Relaxed surfaces of Au3PdMo7V (P2/m)

Miller indices refer to the conventional cell with roughly a = 4.5 Å, b = 3.1 Å, c = 27.1 Å, beta = 95.3°. A slab's termination, or an adsorbate's site, needn't be the most stable one. Unless it was free, the lattice is the bulk crystal's, which may come from another functional.

A (001) slab (6 Au, 14 Mo, 2 Pd and 2 V atoms), relaxed in RPBE:
24
Lattice="3.1712 0 0 0 4.5399 0 0 0 39.4091" pbc="T T F"
Au 1.586 1.256 7.32
Au 0 3.533 7.292
Au 1.586 2.997 9.745
Pd 0 0.721 9.803
Mo 1.586 0.177 12.023
Mo 0 2.417 12.047
Mo 0 0.184 14.232
Mo 1.586 2.456 14.227
Mo 1.586 0.196 16.407
V 0 2.466 16.419
Mo 0 0.196 18.595
Mo 1.586 2.466 18.583
Mo 1.586 0.195 20.826
Mo 0 2.465 20.815
V 0 0.195 22.991
Mo 1.586 2.466 23.002
Mo 1.586 0.205 25.182
Mo 0 2.478 25.177
Mo 0 0.244 27.362
Mo 1.586 2.484 27.386
Pd 0 1.94 29.606
Au 1.586 4.204 29.664
Au 1.586 1.405 32.089
Au 0 3.668 32.117

A (001) slab with H added as an adsorbate (24 Au, 1 H, 56 Mo, 8 Pd and 8 V atoms), relaxed in RPBE with the first 48 atoms held:
97
Lattice="6.3424 4.5399 0 -6.3424 4.5399 0 0 0 39.4091" pbc="T T F"
Au -3.171 3.533 6.042
Au 0 3.533 6.042
Au 3.171 3.533 6.042
Au 0 8.073 6.042
Au -1.586 1.256 6.07
Au 1.586 1.256 6.07
Au -1.586 5.796 6.07
Au 1.586 5.796 6.07
Au -1.586 2.997 8.495
Au 1.586 2.997 8.495
Au -1.586 7.537 8.495
Au 1.586 7.537 8.495
Pd 0 0.721 8.553
Pd -3.171 5.261 8.553
Pd 0 5.261 8.553
Pd 3.171 5.261 8.553
Mo -3.171 2.417 10.797
Mo 0 2.417 10.797
Mo 3.171 2.417 10.797
Mo -4.757 4.717 10.773
Mo -1.586 4.717 10.773
Mo 1.586 4.717 10.773
Mo 4.757 4.717 10.773
Mo 0 6.957 10.797
Mo 0 0.184 12.982
Mo -1.586 2.456 12.977
Mo 1.586 2.456 12.977
Mo -3.171 4.724 12.982
Mo 0 4.724 12.982
Mo 3.171 4.724 12.982
Mo -1.586 6.996 12.977
Mo 1.586 6.996 12.977
V -3.171 2.466 15.169
V 0 2.466 15.169
V 3.171 2.466 15.169
Mo -4.757 4.736 15.157
Mo -1.586 4.736 15.157
Mo 1.586 4.736 15.157
Mo 4.757 4.736 15.157
V 0 7.006 15.169
Mo 0 0.196 17.345
Mo -1.586 2.466 17.333
Mo 1.586 2.466 17.333
Mo -3.171 4.736 17.345
Mo 0 4.736 17.345
Mo 3.171 4.736 17.345
Mo -1.586 7.006 17.333
Mo 1.586 7.006 17.333
Mo -3.171 2.466 19.567
Mo 0 2.465 19.566
Mo 3.171 2.466 19.567
Mo -4.757 4.735 19.577
Mo -1.585 4.735 19.578
Mo 1.585 4.735 19.578
Mo 4.757 4.735 19.577
Mo 0 7.005 19.566
V 0 0.196 21.744
V -3.172 4.735 21.745
V 0 4.735 21.743
V 3.172 4.735 21.745
Mo -1.585 2.465 21.756
Mo 1.585 2.465 21.756
Mo -1.586 7.005 21.755
Mo 1.586 7.005 21.755
Mo -3.172 2.478 23.93
Mo 0 2.476 23.931
Mo 3.172 2.478 23.93
Mo -4.757 4.74 23.936
Mo -1.587 4.742 23.936
Mo 1.587 4.742 23.936
Mo 4.757 4.74 23.936
Mo 0 7.018 23.932
Mo 0 0.247 26.123
Mo -1.589 2.469 26.14
Mo 1.589 2.469 26.14
Mo -3.172 4.792 26.113
Mo 0 4.795 26.112
Mo 3.172 4.792 26.113
Mo -1.583 7.007 26.144
Mo 1.583 7.007 26.144
Pd 0 1.933 28.364
Au -4.761 4.191 28.428
Au -1.583 4.197 28.407
Au 1.583 4.197 28.407
Au 4.761 4.191 28.428
Pd -3.189 6.47 28.388
Pd 0 6.478 28.393
Pd 3.189 6.47 28.388
Au -1.596 5.917 30.835
Au 1.596 5.917 30.835
Au -1.62 1.394 30.941
Au 1.62 1.394 30.941
Au -3.167 3.644 30.85
Au 3.167 3.644 30.85
Au 0 3.654 30.853
Au 0 8.144 30.964
H 0 0.753 31.717

A (001) slab with H added as an adsorbate (24 Au, 1 H, 56 Mo, 8 Pd and 8 V atoms), relaxed in RPBE with the first 48 atoms held:
97
Lattice="6.3424 4.5399 0 -6.3424 4.5399 0 0 0 39.4091" pbc="T T F"
Au -3.171 3.533 6.042
Au 0 3.533 6.042
Au 3.171 3.533 6.042
Au 0 8.073 6.042
Au -1.586 1.256 6.07
Au 1.586 1.256 6.07
Au -1.586 5.796 6.07
Au 1.586 5.796 6.07
Au -1.586 2.997 8.495
Au 1.586 2.997 8.495
Au -1.586 7.537 8.495
Au 1.586 7.537 8.495
Pd 0 0.721 8.553
Pd -3.171 5.261 8.553
Pd 0 5.261 8.553
Pd 3.171 5.261 8.553
Mo -3.171 2.417 10.797
Mo 0 2.417 10.797
Mo 3.171 2.417 10.797
Mo -4.757 4.717 10.773
Mo -1.586 4.717 10.773
Mo 1.586 4.717 10.773
Mo 4.757 4.717 10.773
Mo 0 6.957 10.797
Mo 0 0.184 12.982
Mo -1.586 2.456 12.977
Mo 1.586 2.456 12.977
Mo -3.171 4.724 12.982
Mo 0 4.724 12.982
Mo 3.171 4.724 12.982
Mo -1.586 6.996 12.977
Mo 1.586 6.996 12.977
V -3.171 2.466 15.169
V 0 2.466 15.169
V 3.171 2.466 15.169
Mo -4.757 4.736 15.157
Mo -1.586 4.736 15.157
Mo 1.586 4.736 15.157
Mo 4.757 4.736 15.157
V 0 7.006 15.169
Mo 0 0.196 17.345
Mo -1.586 2.466 17.333
Mo 1.586 2.466 17.333
Mo -3.171 4.736 17.345
Mo 0 4.736 17.345
Mo 3.171 4.736 17.345
Mo -1.586 7.006 17.333
Mo 1.586 7.006 17.333
Mo -3.171 2.467 19.565
Mo 0 2.467 19.565
Mo 3.171 2.467 19.565
Mo -4.757 4.737 19.576
Mo -1.586 4.736 19.576
Mo 1.586 4.736 19.576
Mo 4.757 4.736 19.576
Mo 0 7.007 19.565
V 0 0.197 21.742
V -3.172 4.737 21.742
V -0.001 4.738 21.741
V 3.172 4.738 21.741
Mo -1.585 2.468 21.752
Mo 1.586 2.468 21.753
Mo -1.586 7.008 21.752
Mo 1.586 7.008 21.751
Mo -3.171 2.478 23.926
Mo -0.001 2.479 23.925
Mo 3.172 2.479 23.925
Mo -4.757 4.745 23.931
Mo -1.587 4.745 23.931
Mo 1.586 4.745 23.933
Mo 4.758 4.745 23.931
Mo 0 7.018 23.926
Mo 0.005 0.245 26.11
Mo -1.588 2.478 26.132
Mo 1.586 2.48 26.136
Mo -3.176 4.785 26.11
Mo 0 4.787 26.108
Mo 3.171 4.787 26.108
Mo -1.583 7.018 26.132
Mo 1.586 7.012 26.142
Pd 0.01 1.939 28.36
Au -4.757 4.197 28.42
Au -1.606 4.197 28.416
Au 1.586 4.2 28.408
Au 4.778 4.197 28.416
Pd -3.181 6.479 28.36
Pd 0.003 6.475 28.366
Pd 3.169 6.475 28.366
Au -1.596 1.414 30.817
Au -0.008 3.674 30.841
Au 3.179 3.674 30.841
Au 1.586 5.943 30.83
Au -1.575 5.953 30.817
Au 1.586 1.434 30.926
Au -3.136 3.665 30.977
Au -0.035 8.205 30.977
H -4.757 4.284 31.751

A (001) slab with H added as an adsorbate (24 Au, 1 H, 56 Mo, 8 Pd and 8 V atoms), relaxed in RPBE with the first 48 atoms held:
97
Lattice="6.3424 4.5399 0 -6.3424 4.5399 0 0 0 39.4091" pbc="T T F"
Au -3.171 3.533 6.042
Au 0 3.533 6.042
Au 3.171 3.533 6.042
Au 0 8.073 6.042
Au -1.586 1.256 6.07
Au 1.586 1.256 6.07
Au -1.586 5.796 6.07
Au 1.586 5.796 6.07
Au -1.586 2.997 8.495
Au 1.586 2.997 8.495
Au -1.586 7.537 8.495
Au 1.586 7.537 8.495
Pd 0 0.721 8.553
Pd -3.171 5.261 8.553
Pd 0 5.261 8.553
Pd 3.171 5.261 8.553
Mo -3.171 2.417 10.797
Mo 0 2.417 10.797
Mo 3.171 2.417 10.797
Mo -4.757 4.717 10.773
Mo -1.586 4.717 10.773
Mo 1.586 4.717 10.773
Mo 4.757 4.717 10.773
Mo 0 6.957 10.797
Mo 0 0.184 12.982
Mo -1.586 2.456 12.977
Mo 1.586 2.456 12.977
Mo -3.171 4.724 12.982
Mo 0 4.724 12.982
Mo 3.171 4.724 12.982
Mo -1.586 6.996 12.977
Mo 1.586 6.996 12.977
V -3.171 2.466 15.169
V 0 2.466 15.169
V 3.171 2.466 15.169
Mo -4.757 4.736 15.157
Mo -1.586 4.736 15.157
Mo 1.586 4.736 15.157
Mo 4.757 4.736 15.157
V 0 7.006 15.169
Mo 0 0.196 17.345
Mo -1.586 2.466 17.333
Mo 1.586 2.466 17.333
Mo -3.171 4.736 17.345
Mo 0 4.736 17.345
Mo 3.171 4.736 17.345
Mo -1.586 7.006 17.333
Mo 1.586 7.006 17.333
Mo -3.172 2.466 19.564
Mo 0 2.466 19.563
Mo 3.172 2.466 19.564
Mo -4.757 4.735 19.576
Mo -1.585 4.736 19.575
Mo 1.585 4.736 19.575
Mo 4.757 4.735 19.576
Mo 0 7.005 19.563
V 0 0.195 21.737
V -3.169 4.737 21.74
V 0 4.735 21.741
V 3.169 4.737 21.74
Mo -1.585 2.467 21.751
Mo 1.585 2.467 21.751
Mo -1.586 7.006 21.752
Mo 1.586 7.006 21.752
Mo -3.169 2.476 23.925
Mo 0 2.479 23.921
Mo 3.169 2.476 23.925
Mo -4.752 4.745 23.929
Mo -1.584 4.741 23.932
Mo 1.584 4.741 23.932
Mo 4.752 4.745 23.929
Mo 0 7.013 23.922
Mo 0 0.235 26.099
Mo -1.579 2.474 26.148
Mo 1.579 2.474 26.148
Mo -3.173 4.779 26.099
Mo 0 4.78 26.121
Mo 3.173 4.779 26.099
Mo -1.591 7.023 26.131
Mo 1.591 7.023 26.131
Pd 0 1.939 28.377
Au -4.756 4.205 28.4
Au -1.557 4.2 28.432
Au 1.557 4.2 28.432
Au 4.756 4.205 28.4
Pd -3.168 6.479 28.356
Pd 0 6.483 28.354
Pd 3.168 6.479 28.356
Au -1.601 1.43 30.82
Au 1.601 1.43 30.82
Au -3.186 3.694 30.84
Au 3.186 3.694 30.84
Au -1.594 5.976 30.833
Au 1.594 5.976 30.833
Au 0 8.238 30.855
Au 0 3.697 30.973
H 0 3.753 32.577

A (001) slab with CO added as an adsorbate (24 Au, 1 C, 56 Mo, 1 O, 8 Pd and 8 V atoms), relaxed in RPBE with the first 48 atoms held:
98
Lattice="6.3424 4.5399 0 -6.3424 4.5399 0 0 0 39.4091" pbc="T T F"
Au -3.171 3.533 6.042
Au 0 3.533 6.042
Au 3.171 3.533 6.042
Au 0 8.073 6.042
Au -1.586 1.256 6.07
Au 1.586 1.256 6.07
Au -1.586 5.796 6.07
Au 1.586 5.796 6.07
Au -1.586 2.997 8.495
Au 1.586 2.997 8.495
Au -1.586 7.537 8.495
Au 1.586 7.537 8.495
Pd 0 0.721 8.553
Pd -3.171 5.261 8.553
Pd 0 5.261 8.553
Pd 3.171 5.261 8.553
Mo -3.171 2.417 10.797
Mo 0 2.417 10.797
Mo 3.171 2.417 10.797
Mo -4.757 4.717 10.773
Mo -1.586 4.717 10.773
Mo 1.586 4.717 10.773
Mo 4.757 4.717 10.773
Mo 0 6.957 10.797
Mo 0 0.184 12.982
Mo -1.586 2.456 12.977
Mo 1.586 2.456 12.977
Mo -3.171 4.724 12.982
Mo 0 4.724 12.982
Mo 3.171 4.724 12.982
Mo -1.586 6.996 12.977
Mo 1.586 6.996 12.977
V -3.171 2.466 15.169
V 0 2.466 15.169
V 3.171 2.466 15.169
Mo -4.757 4.736 15.157
Mo -1.586 4.736 15.157
Mo 1.586 4.736 15.157
Mo 4.757 4.736 15.157
V 0 7.006 15.169
Mo 0 0.196 17.345
Mo -1.586 2.466 17.333
Mo 1.586 2.466 17.333
Mo -3.171 4.736 17.345
Mo 0 4.736 17.345
Mo 3.171 4.736 17.345
Mo -1.586 7.006 17.333
Mo 1.586 7.006 17.333
Mo -3.171 2.466 19.564
Mo 0.001 2.466 19.564
Mo 3.172 2.466 19.564
Mo -4.756 4.736 19.576
Mo -1.585 4.736 19.576
Mo 1.586 4.736 19.576
Mo 4.757 4.736 19.576
Mo 0.001 7.006 19.564
V 0.001 0.197 21.742
V -3.17 4.736 21.741
V 0.001 4.737 21.739
V 3.173 4.736 21.741
Mo -1.584 2.466 21.752
Mo 1.586 2.467 21.752
Mo -1.584 7.007 21.752
Mo 1.587 7.006 21.752
Mo -3.168 2.478 23.926
Mo 0.002 2.481 23.924
Mo 3.172 2.479 23.927
Mo -4.753 4.745 23.933
Mo -1.583 4.74 23.931
Mo 1.586 4.74 23.932
Mo 4.757 4.744 23.933
Mo 0.002 7.017 23.923
Mo 0.001 0.256 26.107
Mo -1.585 2.475 26.14
Mo 1.59 2.475 26.143
Mo -3.152 4.786 26.116
Mo 0.002 4.787 26.119
Mo 3.156 4.786 26.122
Mo -1.584 7.013 26.129
Mo 1.589 7.012 26.129
Pd 0.003 1.93 28.375
Au -4.748 4.201 28.394
Au 4.754 4.2 28.396
Pd -3.165 6.479 28.352
Pd 0.005 6.487 28.354
Pd 3.175 6.48 28.353
Au -1.543 4.193 28.454
Au 1.549 4.192 28.459
Au -1.584 1.442 30.793
Au 1.606 1.436 30.795
Au -3.164 3.708 30.837
Au 3.182 3.708 30.847
Au -1.577 5.99 30.799
Au 1.599 5.993 30.806
Au 0.007 8.252 30.855
Au 0.028 3.702 31.169
C 0.117 3.723 33.278
O 0.612 3.636 34.31

A (001) slab with CO added as an adsorbate (24 Au, 1 C, 56 Mo, 1 O, 8 Pd and 8 V atoms), relaxed in RPBE with the first 48 atoms held:
98
Lattice="6.3424 4.5399 0 -6.3424 4.5399 0 0 0 39.4091" pbc="T T F"
Au -3.171 3.533 6.042
Au 0 3.533 6.042
Au 3.171 3.533 6.042
Au 0 8.073 6.042
Au -1.586 1.256 6.07
Au 1.586 1.256 6.07
Au -1.586 5.796 6.07
Au 1.586 5.796 6.07
Au -1.586 2.997 8.495
Au 1.586 2.997 8.495
Au -1.586 7.537 8.495
Au 1.586 7.537 8.495
Pd 0 0.721 8.553
Pd -3.171 5.261 8.553
Pd 0 5.261 8.553
Pd 3.171 5.261 8.553
Mo -3.171 2.417 10.797
Mo 0 2.417 10.797
Mo 3.171 2.417 10.797
Mo -4.757 4.717 10.773
Mo -1.586 4.717 10.773
Mo 1.586 4.717 10.773
Mo 4.757 4.717 10.773
Mo 0 6.957 10.797
Mo 0 0.184 12.982
Mo -1.586 2.456 12.977
Mo 1.586 2.456 12.977
Mo -3.171 4.724 12.982
Mo 0 4.724 12.982
Mo 3.171 4.724 12.982
Mo -1.586 6.996 12.977
Mo 1.586 6.996 12.977
V -3.171 2.466 15.169
V 0 2.466 15.169
V 3.171 2.466 15.169
Mo -4.757 4.736 15.157
Mo -1.586 4.736 15.157
Mo 1.586 4.736 15.157
Mo 4.757 4.736 15.157
V 0 7.006 15.169
Mo 0 0.196 17.345
Mo -1.586 2.466 17.333
Mo 1.586 2.466 17.333
Mo -3.171 4.736 17.345
Mo 0 4.736 17.345
Mo 3.171 4.736 17.345
Mo -1.586 7.006 17.333
Mo 1.586 7.006 17.333
Mo -3.172 2.467 19.564
Mo -0.001 2.466 19.564
Mo 3.17 2.467 19.564
Mo -4.758 4.736 19.575
Mo -1.586 4.736 19.576
Mo 1.584 4.736 19.575
Mo 4.756 4.736 19.575
Mo -0.001 7.006 19.564
V -0.002 0.197 21.74
V -3.174 4.737 21.739
V 0 4.737 21.74
V 3.169 4.737 21.74
Mo 1.584 7.007 21.75
Mo -1.588 2.467 21.751
Mo 1.584 2.468 21.75
Mo -1.587 7.007 21.75
Mo -3.172 2.479 23.923
Mo -0.002 2.476 23.923
Mo 3.168 2.476 23.923
Mo -4.76 4.743 23.928
Mo -1.592 4.746 23.934
Mo 1.585 4.744 23.93
Mo 4.757 4.738 23.932
Mo -0.005 7.022 23.923
Mo 0.004 0.244 26.121
Mo -1.587 2.472 26.121
Mo 1.592 2.471 26.132
Mo -3.185 4.785 26.107
Mo 0.004 4.792 26.106
Mo 3.172 4.785 26.107
Mo 1.58 7.012 26.129
Mo -1.6 7.008 26.153
Pd 3.157 6.483 28.338
Pd 0.007 1.936 28.367
Au -4.792 4.191 28.444
Au -1.58 4.203 28.377
Au 1.588 4.198 28.401
Au 4.771 4.191 28.433
Pd -3.212 6.46 28.394
Pd -0.003 6.477 28.374
Au -1.655 1.39 30.781
Au 0.004 3.646 30.84
Au -3.111 3.674 30.788
Au -1.575 5.946 30.813
Au 1.557 5.98 30.809
Au 3.135 3.665 30.856
Au 1.621 1.39 31.013
Au -0.11 8.179 31.213
C -5.55 4.846 32.729
O -5.493 4.931 33.888

A (001) slab with CO added as an adsorbate (24 Au, 1 C, 56 Mo, 1 O, 8 Pd and 8 V atoms), relaxed in RPBE with the first 48 atoms held:
98
Lattice="6.3424 4.5399 0 -6.3424 4.5399 0 0 0 39.4091" pbc="T T F"
Au -3.171 3.533 6.042
Au 0 3.533 6.042
Au 3.171 3.533 6.042
Au 0 8.073 6.042
Au -1.586 1.256 6.07
Au 1.586 1.256 6.07
Au -1.586 5.796 6.07
Au 1.586 5.796 6.07
Au -1.586 2.997 8.495
Au 1.586 2.997 8.495
Au -1.586 7.537 8.495
Au 1.586 7.537 8.495
Pd 0 0.721 8.553
Pd -3.171 5.261 8.553
Pd 0 5.261 8.553
Pd 3.171 5.261 8.553
Mo -3.171 2.417 10.797
Mo 0 2.417 10.797
Mo 3.171 2.417 10.797
Mo -4.757 4.717 10.773
Mo -1.586 4.717 10.773
Mo 1.586 4.717 10.773
Mo 4.757 4.717 10.773
Mo 0 6.957 10.797
Mo 0 0.184 12.982
Mo -1.586 2.456 12.977
Mo 1.586 2.456 12.977
Mo -3.171 4.724 12.982
Mo 0 4.724 12.982
Mo 3.171 4.724 12.982
Mo -1.586 6.996 12.977
Mo 1.586 6.996 12.977
V -3.171 2.466 15.169
V 0 2.466 15.169
V 3.171 2.466 15.169
Mo -4.757 4.736 15.157
Mo -1.586 4.736 15.157
Mo 1.586 4.736 15.157
Mo 4.757 4.736 15.157
V 0 7.006 15.169
Mo 0 0.196 17.345
Mo -1.586 2.466 17.333
Mo 1.586 2.466 17.333
Mo -3.171 4.736 17.345
Mo 0 4.736 17.345
Mo 3.171 4.736 17.345
Mo -1.586 7.006 17.333
Mo 1.586 7.006 17.333
Mo -3.171 2.466 19.565
Mo 0 2.466 19.565
Mo 3.171 2.466 19.565
Mo -4.757 4.735 19.576
Mo -1.585 4.735 19.576
Mo 1.586 4.735 19.576
Mo 4.756 4.735 19.576
Mo 0 7.006 19.565
V 0.001 0.196 21.743
V -3.172 4.736 21.743
V 0.001 4.736 21.742
V 3.171 4.736 21.742
Mo 1.586 7.004 21.75
Mo -1.586 2.466 21.752
Mo 1.586 2.467 21.751
Mo -1.585 7.006 21.752
Mo -3.171 2.476 23.924
Mo -0.001 2.475 23.925
Mo 3.172 2.475 23.925
Mo -4.757 4.742 23.926
Mo -1.589 4.743 23.935
Mo 1.586 4.743 23.934
Mo 4.76 4.743 23.935
Mo -0.001 7.016 23.924
Mo 0.005 0.238 26.111
Mo -1.587 2.479 26.137
Mo 1.586 2.479 26.124
Mo -3.176 4.778 26.111
Mo -0.002 4.781 26.119
Mo 3.173 4.781 26.119
Mo -1.584 7.018 26.137
Mo 1.586 7.016 26.125
Pd 0.013 1.934 28.361
Au -4.757 4.191 28.431
Au -1.614 4.194 28.43
Au 1.586 4.195 28.405
Au 4.785 4.194 28.43
Pd -3.184 6.474 28.361
Pd 0.007 6.471 28.369
Pd 3.164 6.471 28.369
Au -1.608 1.45 30.813
Au -1.563 5.99 30.813
Au 1.586 5.987 30.797
Au 1.586 1.469 30.861
Au -0.009 3.707 30.852
Au 3.18 3.707 30.852
Au -3.109 3.713 31.053
Au -0.062 8.253 31.053
C -4.757 4.252 32.47
O -4.757 4.309 33.641
